Relaxed structures from a DFT study of interstitial O near the interface of amorphous HfO2 on amorphous SiO2

They can include metastable forms and reference structures, such as a clean host or a free molecule. Learned potentials proposed many of the starting structures, and made any amorphous part.

A periodic cell (Hf40O151Si35), relaxed in r2SCAN:
226
Lattice="11 0 0 0 11 0 0 0 24.3671" pbc="T T T"
O 7.098 3.67 0.087
Hf 8.05 7.365 0.117
Si 8.09 2.371 0.188
Hf 3.381 10.808 0.25
O 0.798 8.446 0.539
O 1.306 3.319 0.558
O 7.154 1.226 0.924
Hf 4.391 7.555 0.961
O 9.397 2.82 1.087
Hf 10.628 4.664 1.114
O 1.216 0.767 1.175
O 6.317 8.038 1.225
Hf 10.759 10.103 1.206
O 8.726 5.799 1.385
O 9.052 8.734 1.413
Hf 7.314 10.117 1.497
O 1.835 10.535 1.721
O 3.91 0.977 1.877
O 3.796 9.282 1.894
O 9.234 0.185 2.04
Hf 2.318 2.394 2.226
O 0.535 5.98 2.301
O 4.312 3.38 2.495
O 3.37 6.744 2.506
Hf 5.722 1.95 2.718
O 5.836 10.855 2.875
O 7.465 2.967 2.963
O 0.132 9.066 3.02
Hf 9.327 1.931 3.146
Hf 7.858 4.968 3.084
O 0.371 2.046 3.208
O 2.011 4.087 3.199
O 9.801 4.19 3.243
Hf 1.568 7.615 3.284
O 7.568 9.242 3.332
O 5.94 5.492 3.5
Hf 9.304 8.298 3.515
Hf 3.626 10.506 3.469
Hf 3.875 5.07 3.642
O 2.589 1.205 4.008
O 8.246 6.657 4.199
Hf 0.371 5.009 4.32
O 8.216 0.608 4.372
O 2.685 8.855 4.432
O 10.84 7.072 4.501
O 5.466 1.701 4.666
O 2.12 6.112 4.725
Hf 6.603 10.221 4.832
Hf 1.066 1.883 5.186
O 4.607 10.256 5.184
O 9.937 2.288 5.274
O 3.924 3.927 5.351
O 7.563 4.428 5.373
O 6.107 8.266 5.375
O 9.277 9.02 5.42
Hf 6.525 6.29 5.49
O 4.475 6.351 5.505
O 1.3 3.836 5.694
O 0.263 0.098 5.792
Hf 9.161 0.327 6.14
O 10.155 5.241 6.067
Hf 4.098 8.423 6.101
Hf 4.46 2.22 6.336
Hf 9.852 7.248 6.351
Hf 8.951 3.629 6.536
Hf 2.77 5.186 6.579
O 2.463 1.639 6.708
O 7.255 10.667 6.691
O 7.964 6.732 6.989
O 8.343 1.827 7.206
O 0.517 7.993 7.167
O 2.761 9.749 7.342
Hf 0.792 10.021 7.387
O 4.886 0.583 7.536
O 3.198 7.028 7.46
O 5.914 2.911 7.603
O 9.752 10.317 7.843
O 5.074 8.768 7.865
O 0.042 3.027 7.994
O 3.416 3.71 7.961
O 1.271 5.484 7.996
O 5.755 5.764 8.163
Hf 6.744 1.002 8.26
O 8.771 4.231 8.483
Hf 1.847 2.251 8.571
O 0.874 0.471 8.79
Hf 1.727 7.359 8.835
Hf 7.745 6.034 8.908
Hf 4.021 10.355 8.943
O 9.777 6.537 9.092
Hf 5.091 4.025 9.237
Hf 10.807 4.62 9.18
Hf 4.894 7.386 9.307
O 3.361 1.283 9.531
O 0.453 8.922 9.546
O 6.091 10.453 9.588
O 8.428 1.154 9.683
O 3.188 8.531 9.66
O 6.941 7.627 9.764
Hf 10.046 10.867 9.797
O 3.677 5.869 9.929
O 5.968 2.22 10.057
O 6.864 4.654 10.211
O 1.38 3.543 10.285
O 0.998 6.228 10.474
Hf 7.975 2.961 10.582
O 9.062 9.278 10.652
Hf 10.39 7.667 10.821
O 9.844 3.742 10.879
O 3.995 3.674 11.018
Hf 7.046 9.353 10.983
O 10.798 0.924 11.236
O 5.126 8.329 11.281
O 3.919 10.602 11.281
Hf 4.212 1.686 11.409
Hf 2.58 5.077 11.463
O 8.951 6.617 11.809
Hf 0.262 2.66 11.915
O 7.347 10.894 12.149
Si 4.192 9.307 12.203
O 2.375 1.916 12.332
O 7.87 2.453 12.442
O 0.345 7.89 12.507
O 5.453 1.574 12.921
O 7.262 8.189 12.941
Si 7.021 1.195 13.04
O 1.058 4.382 12.976
O 3.495 5.921 13.011
O 2.926 8.706 13.004
Si 8.392 7.022 13.249
O 5.23 9.727 13.416
Si 1.87 1.463 13.84
O 0.35 1.967 13.806
O 2.006 10.891 13.997
O 7.715 5.819 14.08
Si 0.06 7.628 14.065
Si 6.197 8.659 14.138
O 9.45 7.765 14.233
O 9.694 4.18 14.261
Si 0.284 4.604 14.432
Si 4.344 6.041 14.373
O 5.396 7.3 14.425
Si 2.303 9.373 14.359
O 7.486 0.911 14.562
O 5.085 4.606 14.591
O 0.466 6.189 14.641
O 2.84 2.193 14.886
O 0.936 8.703 14.88
Si 8.42 4.769 15.104
O 7.107 9.371 15.273
O 3.38 9.293 15.56
O 7.258 3.798 15.712
Si 7.726 10.84 15.723
O 0.754 3.943 15.828
O 3.509 6.291 15.759
Si 5.642 3.902 15.948
O 9.278 10.904 16.221
O 4.996 2.443 16.264
Si 3.441 2.007 16.373
O 9.102 5.518 16.361
O 0.36 1.47 16.81
O 3.128 0.521 16.895
O 6.907 0.265 17.039
Si 3.395 9.947 17.035
Si 0.952 2.978 17.104
O 5.128 4.819 17.204
Si 4.261 6.205 17.202
Si 10.08 0.665 17.42
O 2.554 2.943 17.359
O 5.384 7.347 17.449
O 4.825 9.847 17.697
Si 8.972 5.726 17.949
O 2.419 9.095 17.997
O 9.218 1.799 18.229
Si 6.226 10.383 18.183
O 7.685 6.57 18.289
O 3.164 6.491 18.358
O 0.221 3.48 18.466
O 10.266 6.525 18.472
Si 6.485 7.531 18.622
O 7.054 9.048 18.581
O 10.485 10.583 18.56
O 8.759 4.322 18.706
Si 9.745 3.106 19.045
Si 2.647 7.88 19.056
O 6.056 0.311 19.471
O 1.255 7.581 19.744
Si 10.71 7.219 19.854
O 5.926 7.117 20.087
Si 9.992 10.203 20.062
O 3.673 8.374 20.226
O 9.907 8.595 20.169
O 8.536 10.82 20.385
Si 7.116 0.535 20.65
O 9.738 2.904 20.666
O 7.281 2.121 20.806
O 10.477 6.174 21.078
Si 4.753 7.549 21.118
O 0.051 10.838 21.125
Si 8.433 2.881 21.636
O 3.981 6.272 21.742
O 7.862 4.339 22.027
O 6.445 10.956 21.981
O 5.446 8.507 22.253
O 1.089 7.508 22.542
Si 0.441 0.254 22.634
Si 10.701 6.601 22.629
O 0.942 1.813 22.683
O 2.622 4.078 22.743
O 5.24 4.199 22.684
Si 3.902 5.108 22.893
O 8.647 2.072 23.046
Si 6.174 9.758 22.987
O 9.463 7.474 23.139
O 1.748 10.241 23.089
Si 6.723 4.613 23.162
Si 2.016 2.759 23.499
O 6.783 6.153 23.57
Si 1.667 8.586 23.571
O 10.823 5.353 23.666
O 10.358 10.8 23.718
O 7.524 9.368 23.803
O 3.193 1.736 23.926
O 3.246 8.566 23.916
O 5.275 10.362 24.205
O 3.947 5.86 24.318

A periodic cell (Hf40O151Si35, net moment 2 μB), relaxed in r2SCAN:
226
Lattice="11 0 0 0 11 0 0 0 24.3671" pbc="T T T"
O 7.19 3.925 0.028
Hf 8.042 7.4 0.048
Si 8.071 2.534 0.167
O 0.689 8.57 0.442
Hf 3.322 10.624 0.394
O 1.219 3.342 0.534
O 7.091 1.393 0.844
Hf 4.579 7.304 0.989
O 9.347 2.953 1.103
Hf 10.693 4.722 1.135
Hf 10.766 10.247 1.129
O 1.422 0.38 1.181
O 8.982 6.021 1.24
O 8.943 8.901 1.281
O 6.472 6.694 1.486
Hf 7.408 10.408 1.592
O 4.627 9.319 1.753
O 9.197 0.349 1.97
O 3.976 0.85 1.95
Hf 2.238 2.107 2.01
O 2.56 9.383 2.125
O 0.682 5.987 2.336
O 3.474 6.739 2.505
O 4.013 3.41 2.557
Hf 7.629 5.248 2.623
Hf 5.592 2.099 2.838
O 7.331 3.169 2.892
O 0.065 9.132 2.914
O 6.015 0.08 3.032
O 0.25 1.828 2.964
Hf 9.181 2.147 3.154
O 9.679 4.342 3.162
Hf 1.621 7.749 3.216
O 7.457 9.163 3.193
O 1.401 3.521 3.387
Hf 9.257 8.269 3.355
Hf 3.726 10.425 3.511
O 5.89 5.296 3.734
Hf 3.905 5.101 3.762
O 2.535 1.023 3.937
O 8.148 6.582 4.044
O 8.229 0.688 4.328
Hf 0.217 5.125 4.356
O 10.801 7.209 4.452
O 2.108 6.024 4.61
O 2.749 8.76 4.593
O 5.352 1.921 4.743
Hf 6.718 10.089 4.875
Hf 1.142 2.075 5.03
O 9.972 2.463 5.163
O 9.088 9.087 5.227
O 4.734 10.22 5.215
O 3.668 3.873 5.348
O 6.137 8.189 5.417
O 0.247 0.257 5.619
Hf 6.568 6.175 5.572
O 4.471 6.273 5.597
O 1.131 3.98 5.824
O 7.499 4.434 5.917
Hf 9.181 0.456 6.08
O 10.073 5.458 6.063
Hf 4.162 8.382 6.159
Hf 9.822 7.463 6.315
Hf 4.402 2.285 6.452
Hf 2.659 5.223 6.621
O 2.369 1.682 6.675
Hf 9.117 3.698 6.683
O 7.304 10.732 6.692
O 8.006 6.92 7.031
O 0.497 8.173 7.133
O 8.393 1.895 7.205
Hf 0.884 10.214 7.178
O 3.119 7.082 7.449
O 2.804 9.785 7.373
O 4.885 0.596 7.545
O 5.871 2.928 7.695
O 9.829 10.325 7.698
O 5.094 8.772 7.934
O 3.38 3.749 7.965
O 0.006 3.146 8.067
O 1.202 5.599 8.057
O 5.778 5.822 8.178
Hf 6.756 1.044 8.268
Hf 1.809 2.317 8.584
O 8.815 4.304 8.606
O 0.852 0.535 8.672
Hf 1.662 7.505 8.818
Hf 7.756 6.091 8.897
Hf 4.036 10.374 8.97
O 9.771 6.598 9.235
Hf 5.103 4.08 9.304
Hf 10.803 4.721 9.32
Hf 4.91 7.401 9.381
O 3.322 1.306 9.524
O 0.423 9.015 9.618
O 6.111 10.494 9.606
O 8.43 1.175 9.665
O 3.184 8.535 9.691
Hf 10.084 10.844 9.701
O 6.955 7.629 9.849
O 3.759 5.832 9.944
O 5.966 2.237 10.116
O 6.868 4.675 10.231
O 1.386 3.591 10.313
O 1.038 6.332 10.529
Hf 7.973 2.97 10.624
O 9.047 9.329 10.646
Hf 10.4 7.748 10.914
O 9.844 3.748 10.968
Hf 7.056 9.399 11.018
O 10.841 0.944 11.106
O 3.979 3.674 11.052
O 5.135 8.356 11.315
O 3.915 10.612 11.286
Hf 4.214 1.697 11.415
Hf 2.579 5.106 11.464
Hf 0.273 2.631 11.926
O 9.021 6.678 11.946
Si 4.191 9.329 12.227
O 7.342 10.921 12.21
O 2.368 1.879 12.338
O 7.842 2.465 12.49
O 0.33 8.065 12.599
O 5.42 1.588 12.955
O 1.083 4.369 12.971
O 3.517 5.952 12.974
O 7.284 8.239 13.01
O 2.946 8.7 13.037
Si 6.987 1.215 13.101
Si 8.424 7.095 13.363
O 5.227 9.759 13.434
Si 1.865 1.427 13.845
O 0.336 1.911 13.791
O 2.002 10.861 14.032
Si 0.067 7.697 14.139
O 9.7 4.168 14.217
O 7.747 5.877 14.175
Si 6.177 8.688 14.175
Si 4.356 6.046 14.338
Si 0.282 4.622 14.402
O 5.39 7.312 14.425
O 9.463 7.853 14.363
Si 2.352 9.357 14.411
O 5.099 4.609 14.543
O 7.396 0.93 14.644
O 0.44 6.206 14.588
O 2.825 2.174 14.886
O 1.02 8.669 15
Si 8.444 4.737 15.101
O 7.039 9.394 15.347
O 3.478 9.317 15.573
O 7.254 3.782 15.683
O 3.467 6.263 15.691
O 0.777 3.968 15.79
Si 7.679 10.855 15.798
Si 5.638 3.893 15.903
O 4.993 2.435 16.233
O 9.259 10.898 16.203
Si 3.438 1.996 16.368
O 9.188 5.376 16.382
O 0.373 1.494 16.728
O 3.134 0.515 16.912
Si 0.956 2.996 17.062
O 5.102 4.812 17.149
Si 4.192 6.166 17.142
Si 3.421 9.943 17.064
O 6.926 0.239 17.176
O 2.555 2.949 17.343
Si 10.124 0.657 17.356
O 5.255 7.358 17.423
O 4.801 9.878 17.829
Si 8.905 5.651 17.938
O 2.399 9.041 17.931
O 7.526 6.407 18.088
O 9.249 1.775 18.166
O 3.066 6.397 18.276
Si 6.25 10.301 18.288
O 0.21 3.485 18.424
O 10.114 6.544 18.492
Si 6.422 7.437 18.544
O 7.068 8.921 18.527
O 10.632 10.578 18.461
O 8.729 4.274 18.752
Si 9.75 3.065 19.014
Si 2.594 7.804 18.968
O 6.118 0.059 19.694
O 1.212 7.501 19.668
Si 10.664 7.206 19.843
O 5.893 7.018 20.022
Si 10.152 10.214 19.97
O 3.631 8.278 20.124
O 9.954 8.627 20.149
O 8.725 10.901 20.216
O 9.732 2.801 20.625
Si 7.288 0.347 20.753
O 7.265 1.939 20.965
Si 4.7 7.467 21.025
O 0.221 10.817 21.034
O 10.44 6.188 21.085
Si 8.443 2.829 21.611
O 3.931 6.201 21.675
O 7.874 4.314 21.863
O 5.315 8.466 22.147
O 7.033 10.518 22.108
O 1.14 7.461 22.533
Si 0.576 0.209 22.559
O 1.11 1.754 22.626
O 5.309 4.203 22.591
Si 10.716 6.617 22.627
O 2.676 3.997 22.719
Si 3.934 5.042 22.82
Si 5.921 9.729 22.943
Si 6.783 4.726 22.991
O 1.838 10.16 23.022
O 8.707 2.177 23.083
O 9.492 7.538 23.127
O 6.867 6.302 23.217
Si 2.017 2.758 23.542
O 4.812 10.729 23.49
Si 1.695 8.546 23.568
O 10.414 10.87 23.606
O 10.857 5.376 23.652
O 3.228 8.442 24.098
O 3.092 1.834 24.32
O 4 5.763 24.261
O 6.735 9.151 24.289

A periodic cell (Hf40O151Si35, charge -2), relaxed in r2SCAN:
226
Lattice="11 0 0 0 11 0 0 0 24.3671" pbc="T T T"
Hf 8.084 7.41 0.001
O 7.172 3.909 0.062
Si 8.002 2.469 0.2
Hf 3.456 10.603 0.438
O 0.646 8.674 0.48
O 1.222 3.321 0.565
O 6.973 1.372 0.89
O 9.334 2.876 1.055
Hf 4.554 7.42 1.07
O 1.526 0.345 1.194
Hf 10.707 4.729 1.16
O 8.966 5.948 1.175
Hf 10.775 10.374 1.236
O 8.89 8.831 1.322
O 6.465 6.73 1.427
O 5.109 9.412 1.379
Hf 7.189 10.251 1.561
O 9.064 0.294 1.942
O 4.015 0.82 1.996
Hf 2.261 2.114 2.046
O 0.685 6.05 2.319
O 2.741 9.322 2.263
O 4.117 3.339 2.466
Hf 7.529 5.231 2.504
O 3.477 6.749 2.576
Hf 5.669 2.069 2.85
O 7.373 3.175 2.885
O 0.241 1.729 3.008
O 0.032 9.179 2.956
O 5.978 0.046 3.148
Hf 9.273 2.066 3.091
O 9.811 4.28 3.105
Hf 1.663 7.862 3.247
O 7.414 9.113 3.222
Hf 9.238 8.256 3.334
O 1.746 3.71 3.398
O 5.783 5.263 3.64
Hf 3.71 10.472 3.586
Hf 3.718 4.965 3.671
O 8.095 6.518 3.944
O 2.568 1.06 3.985
Hf 0.271 5.146 4.31
O 8.25 0.655 4.354
O 10.752 7.208 4.45
O 2.094 6.095 4.678
O 2.655 8.829 4.749
O 5.377 1.942 4.779
Hf 6.747 10.071 4.899
Hf 1.11 2.13 4.957
O 9.947 2.473 5.184
O 9.038 9.046 5.243
O 4.749 10.197 5.276
O 3.733 3.922 5.399
Hf 6.509 6.154 5.414
O 6.139 8.17 5.433
O 0.243 0.292 5.605
O 4.448 6.307 5.612
O 1.139 3.985 5.818
O 7.41 4.433 5.917
O 10.064 5.439 6.027
Hf 9.188 0.506 6.087
Hf 4.169 8.372 6.178
Hf 9.807 7.446 6.304
Hf 4.404 2.292 6.45
Hf 9.056 3.732 6.623
Hf 2.675 5.259 6.604
O 2.366 1.691 6.656
O 7.321 10.738 6.734
O 7.983 6.871 6.993
O 0.482 8.183 7.145
Hf 0.892 10.223 7.119
O 8.373 1.926 7.22
O 2.787 9.766 7.44
O 3.167 7.073 7.536
O 4.871 0.6 7.571
O 5.859 2.921 7.734
O 9.853 10.329 7.69
O 3.363 3.76 7.993
O 1.182 5.634 8.044
O 5.09 8.789 7.962
O 0.016 3.136 8.085
O 5.724 5.803 8.243
Hf 6.755 1.031 8.26
Hf 1.813 2.312 8.541
O 8.818 4.31 8.577
O 0.871 0.513 8.655
Hf 7.722 6.074 8.846
Hf 1.653 7.531 8.818
Hf 4.019 10.382 8.986
O 9.736 6.597 9.245
Hf 5.081 4.073 9.319
Hf 10.802 4.726 9.288
Hf 4.882 7.396 9.379
O 3.311 1.319 9.554
O 6.11 10.493 9.619
O 8.429 1.15 9.663
O 3.169 8.542 9.743
O 0.405 9.011 9.665
Hf 10.111 10.817 9.681
O 6.944 7.614 9.839
O 3.737 5.836 9.993
O 5.954 2.226 10.157
O 6.877 4.649 10.225
O 1.388 3.609 10.32
O 1.019 6.337 10.527
Hf 7.98 2.956 10.593
O 9.04 9.316 10.644
Hf 10.373 7.722 10.909
O 9.841 3.75 10.954
Hf 7.051 9.382 10.987
O 10.845 0.942 11.095
O 3.975 3.681 11.098
O 5.137 8.35 11.331
O 3.924 10.622 11.306
Hf 4.23 1.706 11.421
Hf 2.562 5.11 11.466
Hf 0.274 2.638 11.886
O 9.014 6.642 11.978
Si 4.185 9.325 12.223
O 7.325 10.881 12.224
O 2.364 1.877 12.344
O 7.86 2.44 12.464
O 0.308 8.034 12.607
O 5.433 1.581 12.98
O 1.057 4.371 12.981
O 3.494 5.953 13.007
O 7.263 8.207 13.007
O 2.912 8.713 13.008
Si 7.001 1.2 13.082
Si 8.405 7.075 13.377
O 5.2 9.742 13.457
Si 1.83 1.43 13.831
O 0.315 1.948 13.781
O 1.899 10.856 14.014
Si 0.037 7.671 14.141
O 7.732 5.87 14.217
Si 6.172 8.679 14.168
O 9.674 4.148 14.251
Si 0.26 4.599 14.408
Si 4.343 6.045 14.356
O 9.437 7.845 14.378
Si 2.292 9.36 14.37
O 5.38 7.31 14.459
O 7.458 0.929 14.622
O 5.092 4.608 14.567
O 0.4 6.185 14.614
O 2.806 2.133 14.893
O 0.992 8.646 14.997
Si 8.434 4.731 15.136
O 7.069 9.388 15.32
O 3.423 9.341 15.522
O 7.244 3.776 15.72
O 3.461 6.25 15.718
O 0.767 3.967 15.807
Si 7.731 10.841 15.759
Si 5.625 3.879 15.918
O 4.982 2.415 16.229
O 9.307 10.883 16.197
Si 3.426 1.983 16.37
O 9.189 5.363 16.416
O 0.391 1.495 16.732
O 3.122 0.514 16.948
Si 3.414 9.937 17.017
O 6.982 0.227 17.134
Si 0.959 2.998 17.077
O 5.08 4.778 17.175
Si 4.181 6.139 17.168
O 2.562 2.957 17.342
Si 10.144 0.658 17.362
O 5.255 7.316 17.455
O 4.851 9.84 17.654
O 2.43 9.032 17.915
Si 8.928 5.657 17.972
O 9.265 1.793 18.148
O 7.547 6.412 18.11
Si 6.252 10.293 18.21
O 3.043 6.379 18.289
O 0.227 3.469 18.454
O 10.133 6.564 18.511
O 7.043 8.917 18.544
O 10.667 10.6 18.48
Si 6.423 7.421 18.572
O 8.762 4.285 18.796
Si 9.762 3.055 19.047
Si 2.61 7.808 18.967
O 6.052 0.133 19.554
O 1.221 7.569 19.672
Si 10.68 7.239 19.864
O 5.909 6.982 20.041
Si 10.126 10.248 19.981
O 3.677 8.271 20.089
O 8.669 10.913 20.076
O 9.948 8.653 20.155
Si 7.236 0.392 20.612
O 9.722 2.764 20.652
O 7.245 1.979 20.84
Si 4.705 7.446 21.035
O 10.507 6.202 21.088
O 0.125 10.88 21.084
Si 8.403 2.792 21.618
O 3.916 6.187 21.66
O 7.877 4.283 21.888
O 6.968 10.534 21.918
O 5.304 8.446 22.142
Si 0.581 0.247 22.605
O 1.16 1.781 22.63
O 5.309 4.221 22.618
Si 10.773 6.613 22.647
O 1.178 7.482 22.591
O 2.692 4.035 22.786
Si 3.947 5.083 22.87
Si 5.949 9.743 22.859
Si 6.792 4.718 23.019
O 1.827 10.175 22.986
O 8.544 2.081 23.072
O 9.547 7.546 23.098
O 6.913 6.29 23.179
O 4.826 10.742 23.381
Si 2.057 2.763 23.586
O 10.9 5.361 23.645
Si 1.659 8.617 23.621
O 10.44 10.968 23.683
O 6.968 9.205 24.044
O 3.189 8.492 24.162
O 4.046 5.864 24.268
O 3.147 1.857 24.352

A periodic cell (Hf40O151Si35, charge +1, net moment 1 μB), relaxed in r2SCAN:
226
Lattice="11 0 0 0 11 0 0 0 24.3671" pbc="T T T"
O 6.969 3.723 0.041
Hf 8.055 7.397 0.118
Si 7.942 2.421 0.166
Hf 3.313 10.723 0.221
O 0.801 8.703 0.48
O 1.223 3.327 0.55
O 6.991 1.309 0.946
Hf 4.366 7.587 0.882
O 9.227 2.903 1.067
Hf 10.572 4.636 1.118
O 6.27 8.036 1.22
O 1.662 0.218 1.327
Hf 10.805 10.303 1.306
O 9.063 8.758 1.386
O 8.731 5.903 1.51
Hf 7.266 10.114 1.473
O 3.494 9.275 1.842
O 9.013 0.202 1.908
O 4.021 0.882 1.852
Hf 2.362 2.147 1.979
O 0.67 5.807 2.297
O 0.137 1.772 2.391
O 4.124 3.378 2.529
O 3.468 6.695 2.456
Hf 5.646 1.941 2.709
O 0.219 9.022 2.936
O 5.834 10.796 2.926
O 7.354 3.028 3.013
Hf 9.127 1.927 3.115
O 9.786 4.135 3.233
Hf 7.91 5.016 3.21
Hf 1.643 7.563 3.224
O 0.016 0.726 3.319
O 7.584 9.173 3.302
O 1.412 3.312 3.446
Hf 9.344 8.252 3.403
Hf 3.695 10.442 3.486
O 6.002 5.533 3.628
Hf 4.057 5.123 3.691
O 2.529 1.034 3.876
O 8.359 6.666 4.35
O 8.154 0.616 4.369
Hf 0.366 4.939 4.351
O 10.934 7.051 4.413
O 2.762 8.739 4.436
O 5.375 1.687 4.64
O 2.208 5.921 4.563
Hf 6.658 10.11 4.846
Hf 1.196 1.903 5.129
O 10.056 2.331 5.127
O 4.663 10.188 5.203
O 3.924 3.879 5.311
O 9.352 9.086 5.294
O 6.152 8.176 5.432
O 7.654 4.43 5.457
O 4.492 6.292 5.561
Hf 6.569 6.227 5.748
O 0.341 0.141 5.832
O 1.34 3.86 5.809
Hf 9.244 0.275 6.062
O 10.207 5.266 6.053
Hf 4.13 8.381 6.128
Hf 9.881 7.287 6.226
Hf 4.519 2.222 6.37
Hf 9.092 3.583 6.575
Hf 2.813 5.15 6.593
O 2.504 1.638 6.661
O 7.322 10.621 6.681
O 8.438 1.782 7.132
O 8.09 6.824 7.064
O 0.516 7.986 7.133
O 3.191 7.018 7.442
O 2.797 9.729 7.357
Hf 0.828 10.018 7.392
O 4.939 0.561 7.529
O 5.999 2.888 7.597
O 9.781 10.302 7.806
O 3.49 3.686 7.931
O 5.114 8.743 7.879
O 0.049 3.038 7.956
O 1.318 5.467 8.028
O 5.888 5.777 8.022
Hf 6.821 0.961 8.224
O 8.822 4.23 8.478
Hf 1.867 2.241 8.554
O 0.887 0.488 8.776
Hf 1.733 7.366 8.815
Hf 7.842 6.048 8.947
Hf 4.078 10.332 8.946
Hf 5.154 4.009 9.245
Hf 10.851 4.61 9.212
O 9.847 6.489 9.217
Hf 4.948 7.365 9.327
O 3.381 1.265 9.493
O 0.482 8.931 9.531
O 8.463 1.163 9.649
O 6.15 10.442 9.582
O 3.233 8.477 9.659
O 6.981 7.608 9.792
Hf 10.068 10.857 9.777
O 3.832 5.783 9.901
O 5.999 2.213 10.052
O 6.897 4.66 10.19
O 1.41 3.513 10.26
O 1.108 6.249 10.499
Hf 7.994 2.945 10.589
O 9.1 9.271 10.653
O 9.872 3.716 10.882
Hf 10.45 7.681 10.871
O 4.021 3.635 11
Hf 7.089 9.348 11.009
O 10.807 0.903 11.222
O 3.941 10.573 11.243
O 5.164 8.315 11.275
Hf 4.226 1.66 11.394
Hf 2.63 5.06 11.46
Hf 0.291 2.63 11.917
O 9.01 6.641 11.859
O 7.393 10.908 12.142
Si 4.221 9.292 12.19
O 2.392 1.888 12.32
O 7.872 2.46 12.447
O 0.391 7.918 12.549
O 5.461 1.554 12.901
Si 7.032 1.193 13.045
O 1.092 4.362 12.964
O 3.535 5.917 12.982
O 7.306 8.207 12.967
O 2.964 8.693 13.002
Si 8.438 7.044 13.296
O 5.268 9.734 13.383
Si 1.894 1.444 13.839
O 0.37 1.942 13.798
O 2.029 10.872 13.986
O 7.749 5.843 14.118
Si 0.103 7.629 14.105
Si 6.212 8.668 14.145
O 9.71 4.177 14.244
O 9.495 7.787 14.28
Si 0.304 4.588 14.423
Si 4.367 6.043 14.359
O 5.408 7.307 14.403
Si 2.349 9.361 14.363
O 7.469 0.916 14.572
O 5.107 4.612 14.581
O 0.496 6.171 14.633
O 2.855 2.193 14.875
O 1.002 8.681 14.922
Si 8.448 4.761 15.115
O 7.093 9.383 15.295
O 3.445 9.308 15.546
O 7.269 3.806 15.719
O 3.506 6.296 15.727
Si 7.702 10.857 15.747
O 0.757 3.918 15.819
Si 5.652 3.914 15.949
O 9.252 10.923 16.242
O 4.999 2.459 16.263
Si 3.446 2.018 16.369
O 9.156 5.474 16.379
O 0.35 1.463 16.837
O 3.135 0.528 16.879
Si 3.396 9.956 17.026
O 6.87 0.284 17.055
Si 0.946 2.972 17.113
O 5.117 4.836 17.193
Si 4.243 6.218 17.18
Si 10.054 0.679 17.441
O 2.55 2.942 17.358
O 5.36 7.366 17.419
O 4.797 9.844 17.739
O 2.378 9.104 17.946
Si 8.97 5.736 17.954
O 9.197 1.826 18.238
O 7.652 6.561 18.22
Si 6.203 10.386 18.199
O 3.136 6.51 18.328
O 0.215 3.487 18.474
O 10.235 6.577 18.477
Si 6.473 7.54 18.582
O 7.054 9.053 18.557
O 10.423 10.594 18.591
O 8.765 4.356 18.758
Si 2.62 7.904 19.018
Si 9.739 3.121 19.063
O 6.004 0.289 19.502
O 1.243 7.61 19.745
Si 10.697 7.247 19.862
O 5.911 7.136 20.053
Si 9.925 10.22 20.089
O 3.661 8.424 20.167
O 9.895 8.613 20.22
O 8.459 10.803 20.426
Si 7.054 0.551 20.677
O 9.713 2.888 20.685
O 7.235 2.141 20.784
O 10.471 6.177 21.072
Si 4.732 7.598 21.061
O 10.951 10.899 21.154
Si 8.387 2.888 21.625
O 3.921 6.342 21.688
O 6.376 0.021 22.037
O 7.856 4.365 22.006
O 5.425 8.539 22.214
Si 0.469 0.344 22.604
O 1.031 1.883 22.581
O 5.222 4.281 22.568
Si 10.669 6.596 22.624
O 1.06 7.496 22.566
O 2.616 4.13 22.742
Si 3.89 5.175 22.823
O 1.776 10.293 22.933
O 8.53 2.075 23.047
Si 6.151 9.766 22.989
Si 6.693 4.673 23.102
O 9.449 7.49 23.132
Si 1.98 2.843 23.495
O 6.789 6.201 23.542
Si 1.623 8.668 23.484
O 10.764 5.356 23.679
O 10.49 0.045 23.826
O 3.21 8.603 23.829
O 7.515 9.37 23.781
O 3.082 1.84 24.168
O 3.961 5.91 24.257
O 5.275 10.291 24.271
